Relaxed structures from a DFT study of S substituting for Ru at the Σ3 (112)[1-10] symmetric tilt grain boundary in CsCl-type RuAl

They can include metastable forms and reference structures, such as a clean host or a free molecule. Learned potentials proposed many of the starting structures, and made any amorphous part.

A slab (Al88Ru87S, net moment 5.4 μB), relaxed in r2SCAN with the first 24 atoms held:
176
Lattice="8.4373 5.1668 0 -8.4373 5.1668 0 0 0 38.54" pbc="T T F"
Al -1.054 2.571 17.3
Al 3.165 2.571 17.3
Al -1.054 7.738 17.3
Al 3.165 7.738 17.3
Ru -5.272 5.135 17.399
Ru -1.054 5.135 17.399
Ru 3.165 5.136 17.399
Ru 7.383 5.135 17.399
Al 1.055 0.956 18.665
Ru -3.163 3.521 18.657
Ru 1.055 3.522 18.657
Ru 5.274 3.521 18.657
Al -3.163 6.123 18.665
Al 1.055 6.123 18.665
Al 5.274 6.123 18.665
Ru 1.055 8.688 18.657
Ru -5.272 5.139 19.915
Ru -1.054 5.139 19.915
Ru 3.165 5.139 19.915
Ru 7.383 5.139 19.915
Al -1.054 2.576 20.02
Al 3.165 2.576 20.02
Al -1.054 7.743 20.02
Al 3.165 7.743 20.02
Al 1.009 2.395 6.474
Ru -3.162 5.277 6.452
Al 1.098 7.561 6.475
Al -3.164 2.797 6.585
Ru -7.404 5.021 6.577
Ru 1.081 5.02 6.576
Al -3.164 7.822 6.594
Ru -5.322 3.515 7.538
Ru -1.008 3.515 7.539
Ru 3.086 3.495 7.544
Ru -0.977 8.664 7.545
Al -1.078 0.932 7.663
Al -5.227 6.078 7.66
Al -1.095 6.078 7.66
Al 3.189 6.1 7.664
Al 5.274 4.336 8.794
Al -3.163 4.366 8.842
Ru 5.274 6.921 8.822
Ru 1.06 1.683 8.863
Ru 1.052 6.85 8.863
Ru -3.163 6.942 8.902
Al 1.042 4.271 8.954
Al 1.067 9.438 8.954
Al -1.042 2.605 10.024
Al 3.152 2.611 10.036
Ru 3.186 5.179 10.041
Ru 7.36 5.18 10.042
Al -1.039 7.778 10.036
Al 3.153 7.771 10.025
Ru -5.266 5.181 10.08
Ru -1.061 5.181 10.08
Al 1.042 0.842 11.295
Ru -3.164 3.447 11.269
Ru 1.052 3.421 11.306
Ru 5.274 3.453 11.259
Al -3.163 6.032 11.307
Al 1.069 6.009 11.295
Al 5.273 6.029 11.286
Ru 1.057 8.588 11.306
Ru -1.06 1.732 12.48
Al -5.269 4.312 12.501
Al -1.06 4.313 12.502
Al 3.169 4.319 12.483
Ru -5.279 6.897 12.482
Ru -1.048 6.897 12.483
Ru 3.169 6.899 12.481
Al -1.06 9.486 12.484
Al -3.164 2.574 13.726
Al 1.05 2.563 13.744
Ru -7.386 5.155 13.729
Ru -3.165 5.161 13.728
Ru 1.057 5.154 13.729
Ru 5.273 5.16 13.726
Al -3.163 7.739 13.719
Al 1.059 7.73 13.744
Al -1.056 0.874 14.909
Ru -5.274 3.449 14.926
Ru -1.055 3.449 14.926
Ru 3.166 3.449 14.917
Al -5.276 6.04 14.91
Al -1.055 6.04 14.909
Al 3.162 6.04 14.909
Ru -1.056 8.617 14.917
Al -3.165 4.267 16.14
Al 1.057 4.267 16.141
Al 5.273 4.265 16.14
Al 1.052 9.434 16.141
Ru 1.054 1.68 16.207
Ru -3.165 6.844 16.199
Ru 1.053 6.847 16.207
Ru 5.272 6.846 16.203
Ru 1.054 1.69 21.119
Ru -3.165 6.855 21.12
Ru 1.054 6.856 21.119
Ru 5.272 6.855 21.119
Al -3.164 4.276 21.175
Al 1.055 4.277 21.178
Al 5.273 4.276 21.178
Al 1.054 9.444 21.176
Al -1.057 0.877 22.399
Ru -5.274 3.457 22.39
Ru -1.055 3.458 22.395
Ru 3.164 3.458 22.398
Al -5.275 6.045 22.401
Al -1.055 6.044 22.4
Al 3.163 6.044 22.402
Ru -1.054 8.625 22.397
Al -3.167 2.583 23.59
Al 1.054 2.585 23.592
Ru -7.385 5.173 23.593
Ru -3.163 5.172 23.59
Ru 1.055 5.172 23.598
Ru 5.273 5.171 23.596
Al -3.163 7.75 23.592
Al 1.058 7.751 23.59
Ru -1.057 1.737 24.822
Al -5.273 4.316 24.809
Al -1.056 4.32 24.824
Al 3.166 4.321 24.831
Ru -5.275 6.906 24.825
Ru -1.05 6.904 24.822
Ru 3.164 6.901 24.827
Al -1.052 9.488 24.829
Al 1.048 0.863 26.029
Ru -3.166 3.443 26.043
Ru 1.055 3.445 26.05
Ru 5.277 3.442 26.05
Al -3.158 6.027 26.021
Al 1.055 6.029 26.04
Al 5.272 6.025 26.034
Ru 1.061 8.611 26.043
Al -1.056 2.589 27.248
Ru -5.272 5.167 27.227
Al -1.04 7.755 27.249
Al 3.162 2.597 27.263
Ru -1.057 5.167 27.257
Ru 3.161 5.165 27.268
Ru 7.386 5.173 27.262
Al 3.165 7.75 27.256
Ru 1.05 1.742 28.466
Al -3.171 4.335 28.502
Al 1.058 4.336 28.52
Al 5.266 4.332 28.505
Ru -3.159 6.91 28.451
Ru 1.061 6.902 28.477
Ru 5.279 6.897 28.473
Al 1.062 9.504 28.499
Al -5.262 6.023 29.579
Al -1.066 6.04 29.642
Al -1.06 0.879 29.674
Ru 3.168 3.444 29.724
Ru -5.279 3.456 29.677
Ru -1.068 3.467 29.668
Al 3.193 6.021 29.661
Ru -1.053 8.642 29.662
Al -3.164 2.645 30.856
Al 1.008 2.692 30.884
Al -3.13 7.809 30.865
Al 1.046 7.864 30.876
Ru -7.351 5.31 31.015
Ru -3.198 5.26 31.019
Ru 1.039 5.29 31.022
Ru 5.314 5.232 31.08
Al -1.083 4.213 32.037
Ru -5.294 6.71 31.956
Ru -1.037 6.809 32.008
Ru 3.142 6.788 32.029
Al -0.987 9.362 32.023
Ru -1.025 1.67 32.057
Al -5.286 4.12 32.069
Al 3.088 4.092 32.106
S 4.467 5.468 33.332

A slab (Al88Ru87S, net moment 5.9 μB), relaxed in r2SCAN with the first 24 atoms held:
176
Lattice="8.4373 5.1668 0 -8.4373 5.1668 0 0 0 38.54" pbc="T T F"
Al -1.054 2.571 17.3
Al 3.165 2.571 17.3
Al -1.054 7.738 17.3
Al 3.165 7.738 17.3
Ru -5.272 5.135 17.399
Ru -1.054 5.135 17.399
Ru 3.165 5.136 17.399
Ru 7.383 5.135 17.399
Al 1.055 0.956 18.665
Ru -3.163 3.521 18.657
Ru 1.055 3.522 18.657
Ru 5.274 3.521 18.657
Al -3.163 6.123 18.665
Al 1.055 6.123 18.665
Al 5.274 6.123 18.665
Ru 1.055 8.688 18.657
Ru -5.272 5.139 19.915
Ru -1.054 5.139 19.915
Ru 3.165 5.139 19.915
Ru 7.383 5.139 19.915
Al -1.054 2.576 20.02
Al 3.165 2.576 20.02
Al -1.054 7.743 20.02
Al 3.165 7.743 20.02
Al -3.165 2.477 6.499
Al 1.054 2.477 6.499
Ru -7.38 5.082 6.529
Ru -3.161 5.082 6.529
Ru 1.057 5.082 6.529
Ru 5.276 5.082 6.529
Al -3.165 7.644 6.499
Al 1.054 7.644 6.499
Ru -5.274 3.549 7.522
Ru -1.055 3.549 7.522
Ru 3.163 3.549 7.521
Ru -1.055 8.716 7.522
Al -1.052 0.948 7.648
Al -5.271 6.115 7.648
Al -1.052 6.115 7.648
Al 3.166 6.115 7.648
Ru 1.056 1.722 8.864
Al -3.163 4.295 8.901
Al 1.056 4.295 8.901
Al 5.274 4.295 8.901
Ru -3.162 6.889 8.864
Ru 1.056 6.889 8.864
Ru 5.275 6.889 8.864
Al 1.055 9.462 8.901
Al -1.053 2.616 10.022
Al 3.166 2.616 10.022
Al -1.053 7.783 10.022
Al 3.166 7.783 10.022
Ru -5.272 5.186 10.065
Ru -1.054 5.186 10.065
Ru 3.165 5.186 10.065
Ru 7.383 5.186 10.065
Al 1.056 0.853 11.297
Ru -3.163 3.433 11.286
Ru 1.055 3.433 11.286
Ru 5.274 3.433 11.286
Al -3.163 6.019 11.297
Al 1.056 6.019 11.297
Al 5.275 6.019 11.297
Ru 1.055 8.6 11.286
Ru -1.054 1.73 12.478
Al -5.273 4.315 12.493
Al -1.054 4.315 12.493
Al 3.164 4.315 12.493
Ru -5.272 6.897 12.478
Ru -1.053 6.897 12.478
Ru 3.165 6.897 12.478
Al -1.054 9.482 12.493
Al -3.163 2.567 13.734
Al 1.055 2.567 13.734
Ru -7.383 5.157 13.729
Ru -3.164 5.157 13.729
Ru 1.054 5.157 13.729
Ru 5.273 5.157 13.729
Al -3.163 7.733 13.734
Al 1.056 7.734 13.734
Al -1.056 0.875 14.908
Ru -5.273 3.45 14.921
Ru -1.054 3.451 14.921
Ru 3.164 3.45 14.921
Al -5.275 6.041 14.909
Al -1.056 6.042 14.909
Al 3.162 6.041 14.909
Ru -1.054 8.617 14.922
Al -3.164 4.267 16.141
Al 1.054 4.267 16.141
Al 5.273 4.267 16.141
Al 1.055 9.434 16.141
Ru 1.054 1.681 16.205
Ru -3.165 6.847 16.205
Ru 1.054 6.848 16.205
Ru 5.272 6.847 16.205
Ru 1.054 1.688 21.119
Ru -3.165 6.856 21.118
Ru 1.054 6.856 21.118
Ru 5.273 6.854 21.119
Al -3.165 4.275 21.177
Al 1.054 4.276 21.177
Al 5.273 4.275 21.177
Al 1.055 9.442 21.177
Al -1.056 0.877 22.404
Ru -5.273 3.457 22.397
Ru -1.055 3.453 22.395
Ru 3.163 3.458 22.395
Al -5.275 6.045 22.401
Al -1.056 6.042 22.397
Al 3.162 6.044 22.402
Ru -1.054 8.623 22.396
Al -3.161 2.581 23.592
Al 1.053 2.581 23.591
Ru -7.382 5.169 23.595
Ru -3.166 5.171 23.593
Ru 1.055 5.171 23.594
Ru 5.272 5.17 23.595
Al 1.056 7.75 23.592
Al -3.166 7.75 23.591
Ru -1.054 1.73 24.832
Al -5.273 4.325 24.827
Al -1.055 4.313 24.814
Al 3.165 4.325 24.826
Ru -5.275 6.906 24.826
Ru -1.054 6.901 24.813
Ru 3.167 6.906 24.826
Al -1.055 9.487 24.833
Al 1.051 0.858 26.034
Ru -3.165 3.442 26.049
Ru 1.058 3.445 26.046
Ru 5.272 3.447 26.046
Al -3.163 6.033 26.029
Al 1.056 6.035 26.031
Al 5.28 6.024 26.034
Ru 1.058 8.615 26.045
Al -1.052 2.576 27.248
Ru -1.054 5.163 27.228
Al -1.052 7.744 27.225
Al 3.17 2.598 27.256
Ru -5.263 5.182 27.258
Ru 3.157 5.182 27.257
Ru 7.384 5.156 27.281
Al 3.16 7.765 27.257
Ru 1.057 1.736 28.466
Al -3.148 4.344 28.497
Al 1.042 4.343 28.495
Al 5.245 4.338 28.512
Ru -3.142 6.921 28.487
Ru 1.036 6.92 28.489
Ru 5.275 6.902 28.465
Al 1.088 9.505 28.512
Al -1.053 6.008 29.591
Al -1.052 0.884 29.683
Ru -5.215 3.476 29.667
Ru -1.053 3.469 29.661
Ru 3.108 3.476 29.665
Al -5.258 6.042 29.668
Al 3.154 6.042 29.667
Ru -1.053 8.613 29.675
Al -3.254 7.839 30.836
Al 1.148 7.84 30.837
Al -3.129 2.631 30.891
Al 1.025 2.631 30.892
Ru -7.353 5.214 31.002
Ru 5.246 5.213 31.001
Ru -3.101 5.264 31.016
Ru 0.996 5.266 31.014
Al -1.052 4.074 32.038
Al -5.226 4.265 32.027
Al 3.12 4.263 32.024
Ru -5.314 6.868 32.036
Ru 3.209 6.869 32.034
Al -1.054 9.532 31.96
Ru -1.052 1.669 32.07
S -1.054 6.403 32.121

A slab (Al88Ru87S, net moment 7.6 μB), relaxed in r2SCAN with the first 24 atoms held:
176
Lattice="8.4373 5.1668 0 -8.4373 5.1668 0 0 0 38.54" pbc="T T F"
Al -1.054 2.571 17.3
Al 3.165 2.571 17.3
Al -1.054 7.738 17.3
Al 3.165 7.738 17.3
Ru -5.272 5.135 17.399
Ru -1.054 5.135 17.399
Ru 3.165 5.136 17.399
Ru 7.383 5.135 17.399
Al 1.055 0.956 18.665
Ru -3.163 3.521 18.657
Ru 1.055 3.522 18.657
Ru 5.274 3.521 18.657
Al -3.163 6.123 18.665
Al 1.055 6.123 18.665
Al 5.274 6.123 18.665
Ru 1.055 8.688 18.657
Ru -5.272 5.139 19.915
Ru -1.054 5.139 19.915
Ru 3.165 5.139 19.915
Ru 7.383 5.139 19.915
Al -1.054 2.576 20.02
Al 3.165 2.576 20.02
Al -1.054 7.743 20.02
Al 3.165 7.743 20.02
Al -3.165 2.477 6.499
Al 1.054 2.477 6.499
Ru -7.38 5.082 6.529
Ru -3.161 5.082 6.529
Ru 1.057 5.082 6.529
Ru 5.276 5.082 6.529
Al -3.165 7.644 6.5
Al 1.054 7.644 6.499
Ru -5.274 3.549 7.521
Ru -1.055 3.549 7.521
Ru 3.163 3.549 7.522
Ru -1.055 8.715 7.522
Al -1.052 0.948 7.648
Al -5.271 6.115 7.648
Al -1.052 6.115 7.648
Al 3.166 6.115 7.648
Ru 1.056 1.722 8.864
Al -3.163 4.295 8.901
Al 1.055 4.295 8.901
Al 5.274 4.295 8.901
Ru -3.162 6.889 8.864
Ru 1.056 6.889 8.864
Ru 5.275 6.889 8.864
Al 1.055 9.462 8.901
Al -1.053 2.616 10.022
Al 3.166 2.616 10.023
Al -1.053 7.782 10.023
Al 3.166 7.782 10.022
Ru -5.272 5.186 10.065
Ru -1.054 5.186 10.065
Ru 3.165 5.186 10.065
Ru 7.383 5.186 10.065
Al 1.056 0.852 11.297
Ru -3.163 3.433 11.286
Ru 1.055 3.433 11.286
Ru 5.274 3.433 11.286
Al -3.163 6.019 11.297
Al 1.056 6.019 11.297
Al 5.275 6.019 11.297
Ru 1.055 8.6 11.286
Ru -1.054 1.73 12.478
Al -5.273 4.315 12.492
Al -1.054 4.315 12.493
Al 3.164 4.315 12.493
Ru -5.272 6.897 12.478
Ru -1.053 6.896 12.478
Ru 3.165 6.897 12.478
Al -1.054 9.482 12.493
Al -3.163 2.567 13.734
Al 1.056 2.567 13.735
Ru -7.383 5.157 13.729
Ru -3.164 5.157 13.729
Ru 1.054 5.157 13.729
Ru 5.273 5.157 13.729
Al -3.163 7.734 13.734
Al 1.056 7.733 13.734
Al -1.056 0.875 14.908
Ru -5.273 3.45 14.921
Ru -1.054 3.45 14.921
Ru 3.165 3.45 14.922
Al -5.275 6.042 14.909
Al -1.056 6.042 14.909
Al 3.162 6.042 14.908
Ru -1.054 8.617 14.922
Al -3.164 4.267 16.142
Al 1.054 4.267 16.141
Al 5.273 4.267 16.141
Al 1.055 9.434 16.141
Ru 1.054 1.681 16.205
Ru -3.165 6.848 16.205
Ru 1.053 6.847 16.205
Ru 5.272 6.847 16.205
Ru 1.053 1.69 21.119
Ru 5.273 6.85 21.119
Ru -3.165 6.853 21.116
Ru 1.054 6.856 21.119
Al -3.165 4.272 21.176
Al 1.053 4.277 21.177
Al 5.273 4.273 21.179
Al 1.056 9.444 21.178
Al -1.057 0.875 22.403
Ru -5.275 3.456 22.399
Ru -1.053 3.456 22.399
Ru 3.162 3.454 22.392
Al -5.275 6.042 22.399
Al -1.056 6.042 22.4
Al 3.162 6.042 22.402
Ru -1.053 8.62 22.393
Al -3.164 2.575 23.582
Al 1.056 2.583 23.592
Ru -7.381 5.171 23.598
Ru -3.164 5.165 23.591
Ru 1.051 5.171 23.596
Ru 5.272 5.166 23.597
Al -3.164 7.747 23.588
Al 1.053 7.749 23.591
Ru -1.052 1.737 24.825
Al -5.273 4.326 24.839
Al -1.055 4.326 24.839
Al 3.163 4.316 24.817
Ru -5.272 6.902 24.821
Ru -1.056 6.903 24.822
Ru 3.162 6.904 24.824
Al -1.055 9.483 24.817
Al 1.064 0.865 26.04
Ru -3.163 3.437 26.032
Ru 1.054 3.447 26.047
Ru 5.273 3.445 26.038
Al -3.164 6.01 26.016
Al 1.047 6.032 26.038
Al 5.274 6.025 26.028
Ru 1.056 8.615 26.045
Al -1.051 2.596 27.248
Al 3.149 2.593 27.245
Ru 3.162 5.17 27.237
Ru 7.384 5.17 27.237
Al -1.038 7.76 27.246
Al 3.162 7.764 27.248
Ru -5.272 5.177 27.291
Ru -1.056 5.177 27.291
Ru -3.164 6.915 28.436
Ru 1.065 1.741 28.474
Al -3.163 4.322 28.459
Al 1.073 4.339 28.514
Al 5.274 4.356 28.495
Ru 1.047 6.909 28.473
Ru 5.273 6.922 28.459
Al 1.037 9.505 28.512
Al -1.055 0.843 29.605
Al 3.166 6.011 29.607
Ru -1.044 3.449 29.693
Ru 3.193 3.43 29.684
Ru -5.283 3.452 29.693
Al -5.258 6.029 29.698
Al -1.067 6.028 29.697
Ru -1.082 8.597 29.685
Al -3.164 7.823 30.835
Al -3.164 2.682 30.854
Al 1.098 2.662 30.91
Al 1.014 7.829 30.909
Ru -7.426 5.277 30.997
Ru 1.098 5.276 30.998
Ru 5.274 5.314 30.999
Ru -1.094 1.675 31.97
Al -5.417 4.236 32.046
Al -0.913 4.236 32.043
Al 3.194 4.218 32.049
Ru 3.202 6.844 31.97
Al -1.084 9.385 32.05
Ru -5.18 6.803 32.111
Ru -1.146 6.803 32.109
S -3.162 6.608 32.923
